Relaxed structures from a DFT study of tBuNH2 adsorbed on Si(100)-(2×1), with one H on each dimer atom

They can include metastable forms and reference structures, such as a clean host or a free molecule. Learned potentials proposed many of the starting structures, and made any amorphous part.

A slab (C4H35NSi56), relaxed in r2SCAN+rVV10 with the first 32 atoms held:
96
Lattice="10.8715 0 0 0 10.8715 0 0 0 31" pbc="T T F"
H 0.806 0.806 5.006
H 6.239 0.804 5
H 1.912 1.912 5.006
H 7.35 1.914 5
H 3.524 3.524 5.006
H 8.957 3.522 5
H 4.63 4.63 5.006
H 10.068 4.632 5
H 0.804 6.239 5
H 6.242 6.242 5.006
H 7.348 7.348 5.006
H 1.914 7.35 5
H 3.522 8.957 5
H 8.959 8.959 5.006
H 4.632 10.068 5
H 10.066 10.066 5.006
Si 0 0 5.928
Si 5.436 0 5.928
Si 2.718 2.718 5.928
Si 8.154 2.718 5.928
Si 0 5.436 5.928
Si 5.436 5.436 5.928
Si 2.718 8.154 5.928
Si 8.154 8.154 5.928
Si 4.077 1.359 7.287
Si 9.513 1.359 7.287
Si 1.359 4.077 7.287
Si 6.795 4.077 7.287
Si 4.077 6.795 7.287
Si 9.513 6.795 7.287
Si 1.359 9.513 7.287
Si 6.795 9.513 7.287
Si 8.13 0.025 8.643
Si 5.459 2.696 8.644
Si 10.847 2.741 8.643
Si 8.175 5.413 8.644
Si 2.697 5.459 8.644
Si 0.025 8.13 8.643
Si 5.413 8.175 8.645
Si 2.742 10.846 8.643
Si 1.358 1.358 9.913
Si 4.079 4.079 9.92
Si 6.792 6.792 9.921
Si 9.514 9.515 9.913
Si 6.795 1.361 10.085
Si 9.51 4.077 10.085
Si 1.362 6.795 10.084
Si 4.077 9.51 10.085
Si 0.001 0 11.232
Si 2.717 2.716 11.225
Si 5.435 5.436 11.246
Si 8.155 8.157 11.225
Si 5.436 0.001 11.481
Si 8.15 2.72 11.491
Si 0.002 5.434 11.479
Si 2.721 8.15 11.491
Si 9.591 1.284 12.725
Si 4.002 1.44 12.717
Si 1.441 4.002 12.715
Si 6.714 4.151 12.743
Si 4.153 6.716 12.745
Si 9.439 6.874 12.713
Si 6.872 9.436 12.717
Si 1.284 9.591 12.725
Si 2.214 0.511 13.938
Si 0.512 2.215 13.937
Si 7.654 5.951 13.939
Si 5.949 7.654 13.949
Si 10.364 8.66 13.939
Si 8.661 10.363 13.938
Si 4.919 3.219 13.959
Si 3.219 4.923 13.957
H 2.593 0.136 15.334
H 0.137 2.594 15.333
H 5.295 2.774 15.332
H 2.774 5.3 15.326
H 8.08 5.587 15.325
H 5.589 8.07 15.337
H 10.738 8.279 15.334
H 8.281 10.737 15.334
H 6.254 4.577 16.749
N 5.608 5.36 16.779
H 6.186 6.196 16.761
H 3.358 4.003 17.202
H 3.268 6.535 17.203
H 4.683 3.163 18.017
C 4.851 5.324 18.046
H 4.521 7.466 18.031
C 4.03 4.038 18.06
C 3.935 6.544 18.065
H 3.436 3.971 18.973
H 3.333 6.561 18.975
H 6.458 4.496 19.251
C 5.783 5.356 19.262
H 6.39 6.265 19.256
H 5.22 5.331 20.198

A slab (C4H35NSi56), relaxed in r2SCAN+rVV10 with the first 32 atoms held:
96
Lattice="10.8715 0 0 0 10.8715 0 0 0 31" pbc="T T F"
H 0.806 0.806 5.006
H 6.239 0.804 5
H 1.912 1.912 5.006
H 7.35 1.914 5
H 3.524 3.524 5.006
H 8.957 3.522 5
H 4.63 4.63 5.006
H 10.068 4.632 5
H 0.804 6.239 5
H 6.242 6.242 5.006
H 7.348 7.348 5.006
H 1.914 7.35 5
H 3.522 8.957 5
H 8.959 8.959 5.006
H 4.632 10.068 5
H 10.066 10.066 5.006
Si 0 0 5.928
Si 5.436 0 5.928
Si 2.718 2.718 5.928
Si 8.154 2.718 5.928
Si 0 5.436 5.928
Si 5.436 5.436 5.928
Si 2.718 8.154 5.928
Si 8.154 8.154 5.928
Si 4.077 1.359 7.287
Si 9.513 1.359 7.287
Si 1.359 4.077 7.287
Si 6.795 4.077 7.287
Si 4.077 6.795 7.287
Si 9.513 6.795 7.287
Si 1.359 9.513 7.287
Si 6.795 9.513 7.287
Si 8.131 0.026 8.643
Si 5.461 2.695 8.644
Si 10.845 2.742 8.644
Si 8.177 5.412 8.644
Si 2.697 5.458 8.644
Si 0.024 8.131 8.643
Si 5.414 8.174 8.644
Si 2.74 10.848 8.643
Si 1.355 1.358 9.915
Si 4.083 4.08 9.919
Si 6.793 6.789 9.921
Si 9.513 9.515 9.916
Si 6.8 1.365 10.086
Si 9.508 4.074 10.087
Si 1.358 6.793 10.082
Si 4.078 9.512 10.081
Si 10.87 0 11.237
Si 2.716 2.72 11.223
Si 5.446 5.425 11.248
Si 8.154 8.154 11.226
Si 5.439 0.003 11.477
Si 8.152 2.721 11.503
Si 10.867 5.435 11.481
Si 2.72 8.15 11.479
Si 9.59 1.282 12.738
Si 4.001 1.438 12.709
Si 1.436 4.002 12.715
Si 4.154 6.719 12.722
Si 9.431 6.87 12.718
Si 6.87 9.437 12.715
Si 1.286 9.583 12.719
Si 6.726 4.152 12.764
Si 2.224 0.499 13.931
Si 0.529 2.203 13.933
Si 4.91 3.225 13.942
Si 3.217 4.933 13.939
Si 5.941 7.654 13.938
Si 10.371 8.65 13.936
Si 8.666 10.346 13.938
Si 7.647 5.958 13.958
H 2.604 0.129 15.327
H 0.194 2.577 15.339
H 5.223 2.823 15.343
H 2.835 5.305 15.334
H 5.561 8.042 15.33
H 10.744 8.273 15.333
H 8.287 10.695 15.341
H 8.037 5.638 15.356
H 8.949 2.217 15.808
H 7.333 2.118 15.862
N 8.113 2.743 16.047
H 9.332 4.835 17.124
H 6.79 4.727 17.207
C 8.144 3.062 17.488
H 10.287 3.395 17.499
H 5.986 3.213 17.642
C 9.368 3.936 17.741
C 6.869 3.83 17.823
H 9.13 1.227 18.103
H 7.363 1.149 18.16
C 8.227 1.793 18.344
H 9.42 4.232 18.79
H 6.863 4.125 18.874
H 8.251 2.031 19.411

A slab (C4H35NSi56), relaxed in r2SCAN+rVV10 with the first 32 atoms held:
96
Lattice="10.8715 0 0 0 10.8715 0 0 0 31" pbc="T T F"
H 0.806 0.806 5.006
H 6.239 0.804 5
H 1.912 1.912 5.006
H 7.35 1.914 5
H 3.524 3.524 5.006
H 8.957 3.522 5
H 4.63 4.63 5.006
H 10.068 4.632 5
H 0.804 6.239 5
H 6.242 6.242 5.006
H 7.348 7.348 5.006
H 1.914 7.35 5
H 3.522 8.957 5
H 8.959 8.959 5.006
H 4.632 10.068 5
H 10.066 10.066 5.006
Si 0 0 5.928
Si 5.436 0 5.928
Si 2.718 2.718 5.928
Si 8.154 2.718 5.928
Si 0 5.436 5.928
Si 5.436 5.436 5.928
Si 2.718 8.154 5.928
Si 8.154 8.154 5.928
Si 4.077 1.359 7.287
Si 9.513 1.359 7.287
Si 1.359 4.077 7.287
Si 6.795 4.077 7.287
Si 4.077 6.795 7.287
Si 9.513 6.795 7.287
Si 1.359 9.513 7.287
Si 6.795 9.513 7.287
Si 8.131 0.023 8.643
Si 5.456 2.696 8.644
Si 10.849 2.743 8.643
Si 8.18 5.413 8.643
Si 2.694 5.458 8.644
Si 0.024 8.128 8.644
Si 5.414 8.177 8.643
Si 2.74 10.851 8.644
Si 1.362 1.366 9.918
Si 4.072 4.075 9.921
Si 6.797 6.795 9.916
Si 9.512 9.509 9.915
Si 6.795 1.361 10.081
Si 9.52 4.083 10.086
Si 1.356 6.79 10.088
Si 4.075 9.511 10.081
Si 0.002 0 11.222
Si 2.707 2.728 11.247
Si 5.436 5.436 11.227
Si 8.154 8.153 11.236
Si 5.432 0.002 11.477
Si 8.159 2.723 11.475
Si 0.005 5.434 11.503
Si 2.718 8.148 11.482
Si 9.593 1.286 12.709
Si 4.002 1.436 12.72
Si 6.722 4.153 12.714
Si 4.152 6.712 12.722
Si 9.436 6.874 12.737
Si 6.864 9.44 12.718
Si 1.286 9.591 12.714
Si 1.436 4.008 12.764
Si 2.216 0.5 13.939
Si 0.509 2.194 13.945
Si 4.941 3.22 13.935
Si 7.63 5.949 13.938
Si 5.933 7.654 13.937
Si 10.354 8.69 13.928
Si 8.65 10.382 13.928
Si 3.244 4.923 13.959
H 2.59 0.116 15.333
H 0.11 2.51 15.346
H 5.329 2.838 15.326
H 7.981 5.57 15.341
H 5.558 8.028 15.334
H 10.725 8.361 15.337
H 8.281 10.76 15.326
H 2.929 5.3 15.361
H 10.496 6.283 15.691
H 10.259 4.685 15.818
N 0.067 5.42 15.994
H 2.239 6.456 17.138
H 1.835 3.958 17.313
C 0.321 5.498 17.446
H 0.897 7.587 17.352
H 0.224 3.349 17.713
C 1.313 6.633 17.686
C 0.927 4.168 17.882
H 9.454 6.713 17.913
H 9.174 4.972 18.054
C 9.903 5.767 18.23
H 1.547 6.72 18.748
H 1.174 4.185 18.945
H 10.09 5.825 19.305

A slab (C4H35NSi56), relaxed in r2SCAN+rVV10 with the first 32 atoms held:
96
Lattice="10.8715 0 0 0 10.8715 0 0 0 31" pbc="T T F"
H 0.806 0.806 5.006
H 6.239 0.804 5
H 1.912 1.912 5.006
H 7.35 1.914 5
H 3.524 3.524 5.006
H 8.957 3.522 5
H 4.63 4.63 5.006
H 10.068 4.632 5
H 0.804 6.239 5
H 6.242 6.242 5.006
H 7.348 7.348 5.006
H 1.914 7.35 5
H 3.522 8.957 5
H 8.959 8.959 5.006
H 4.632 10.068 5
H 10.066 10.066 5.006
Si 0 0 5.928
Si 5.436 0 5.928
Si 2.718 2.718 5.928
Si 8.154 2.718 5.928
Si 0 5.436 5.928
Si 5.436 5.436 5.928
Si 2.718 8.154 5.928
Si 8.154 8.154 5.928
Si 4.077 1.359 7.287
Si 9.513 1.359 7.287
Si 1.359 4.077 7.287
Si 6.795 4.077 7.287
Si 4.077 6.795 7.287
Si 9.513 6.795 7.287
Si 1.359 9.513 7.287
Si 6.795 9.513 7.287
Si 8.13 0.027 8.644
Si 5.46 2.696 8.644
Si 10.846 2.741 8.643
Si 8.176 5.411 8.643
Si 2.698 5.458 8.644
Si 0.024 8.132 8.643
Si 5.413 8.175 8.644
Si 2.74 10.849 8.643
Si 1.357 1.359 9.916
Si 4.082 4.079 9.921
Si 6.792 6.789 9.919
Si 9.514 9.517 9.915
Si 6.798 1.364 10.087
Si 9.507 4.072 10.086
Si 1.36 6.794 10.081
Si 4.079 9.514 10.081
Si 0 0.002 11.237
Si 2.718 2.718 11.226
Si 5.447 5.426 11.247
Si 8.152 8.155 11.223
Si 5.436 0.005 11.481
Si 8.15 2.72 11.503
Si 10.868 5.433 11.476
Si 2.721 8.152 11.479
Si 9.59 1.282 12.738
Si 4.002 1.442 12.719
Si 1.434 4.002 12.715
Si 4.153 6.718 12.722
Si 9.434 6.87 12.709
Si 6.869 9.436 12.715
Si 1.288 9.586 12.719
Si 6.72 4.146 12.764
Si 2.222 0.501 13.937
Si 0.525 2.206 13.938
Si 3.217 4.932 13.937
Si 7.646 5.961 13.943
Si 5.938 7.655 13.939
Si 10.373 8.648 13.93
Si 8.669 10.342 13.932
Si 4.913 3.226 13.957
H 2.598 0.128 15.333
H 0.175 2.586 15.341
H 2.828 5.312 15.329
H 8.048 5.648 15.344
H 5.566 8.038 15.334
H 10.743 8.268 15.327
H 8.295 10.677 15.338
H 5.231 2.839 15.356
H 8.638 1.911 15.804
H 8.758 3.525 15.872
N 8.122 2.752 16.046
H 5.997 1.564 17.099
H 6.155 4.102 17.2
H 7.417 0.578 17.471
C 7.791 2.714 17.484
C 6.892 1.503 17.72
H 7.68 4.873 17.656
C 7.044 4 17.824
H 9.601 1.687 18.105
H 9.712 3.451 18.178
C 9.05 2.599 18.35
H 6.589 1.447 18.767
H 6.74 4.003 18.873
H 8.803 2.571 19.415
